Relaxed crystal structures

Co4Be17Al3 (P-43m), relaxed in r2SCAN:
{"group": "P-43m", "cell": {"a": 5.898}, "sites": [["Be", "1a", 0, 0, 0], ["Al", "3c", 0, 0.5, 0.5], ["Co", "4e", 0.2494, 0.2494, 0.2494], ["Be", "4e", 0.6248, 0.6248, 0.6248], ["Be", "12i", 0.1215, 0.1215, 0.6289]]}

Co3Be17Al4 (P-43m), relaxed in r2SCAN:
{"group": "P-43m", "cell": {"a": 5.978}, "sites": [["Be", "1a", 0, 0, 0], ["Co", "3c", 0, 0.5, 0.5], ["Al", "4e", 0.2549, 0.2549, 0.2549], ["Be", "4e", 0.6263, 0.6263, 0.6263], ["Be", "12i", 0.1283, 0.1283, 0.622]]}

Co3Be13Al2 (I-4m2), relaxed in r2SCAN:
{"group": "I-4m2", "cell": {"a": 4.162, "c": 17.642}, "sites": [["Be", "2a", 0, 0, 0], ["Al", "4e", 0, 0, 0.3344], ["Co", "2c", 0, 0.5, 0.25], ["Co", "4f", 0, 0.5, 0.9171], ["Be", "8i", 0.2471, 0, 0.2073], ["Be", "8i", 0.2527, 0, 0.5392], ["Be", "8i", 0.2445, 0, 0.8779]]}

Co4Be16Al3 (P-43m), relaxed in r2SCAN:
{"group": "P-43m", "cell": {"a": 5.933}, "sites": [["Al", "3c", 0, 0.5, 0.5], ["Co", "4e", 0.2475, 0.2475, 0.2475], ["Be", "4e", 0.6235, 0.6235, 0.6235], ["Be", "12i", 0.1236, 0.1236, 0.625]]}

CoBe4Al (P-6m2), relaxed in r2SCAN:
{"group": "P-6m2", "cell": {"a": 4.221, "c": 6.918}, "sites": [["Co", "2h", "1/3", "2/3", 0.2025], ["Al", "2i", "2/3", "1/3", 0.2985], ["Be", "2g", 0, 0, 0.2485], ["Be", "3j", 0.8345, 0.1655, 0], ["Be", "3k", 0.1713, 0.8287, 0.5]]}

Co4Be17Al3 (I-42m), relaxed in r2SCAN:
{"group": "I-42m", "cell": {"a": 5.898, "c": 11.795}, "sites": [["Be", "2a", 0, 0, 0], ["Al", "2b", 0, 0, 0.5], ["Al", "4d", 0, 0.5, 0.25], ["Co", "8i", 0.2489, 0.2489, 0.1246], ["Be", "8i", 0.1218, 0.1218, 0.8147], ["Be", "8i", 0.1244, 0.1244, 0.3121], ["Be", "16j", 0.6286, 0.1217, 0.0607]]}

Co4Be17Al3 (P-4m2), relaxed in r2SCAN:
{"group": "P-4m2", "cell": {"a": 4.172, "c": 11.788}, "sites": [["Be", "1a", 0, 0, 0], ["Al", "1d", 0, 0, 0.5], ["Al", "2f", 0.5, 0.5, 0.2473], ["Co", "2g", 0, 0.5, 0.8758], ["Co", "2g", 0, 0.5, 0.3751], ["Be", "4j", 0.2444, 0, 0.8176], ["Be", "4j", 0.2474, 0, 0.3096], ["Be", "4k", 0.2473, 0.5, 0.0586], ["Be", "4k", 0.2524, 0.5, 0.563]]}

Co4Be17Al3 (R3m), relaxed in r2SCAN:
{"group": "R3m", "cell": {"a": 8.443, "c": 10.356}, "sites": [["Be", "3a", 0, 0, 0], ["Be", "3a", 0, 0, 0.2516], ["Co", "3a", 0, 0, 0.6345], ["Al", "9b", 0.1723, 0.8277, 0.3436], ["Co", "9b", 0.1717, 0.8283, 0.5932], ["Be", "9b", 0.9163, 0.0837, 0.4679], ["Be", "9b", 0.8265, 0.1735, 0.2994], ["Be", "9b", 0.7496, 0.2504, 0.1383], ["Be", "18c", 0.3301, 0.4155, 0.7982]]}
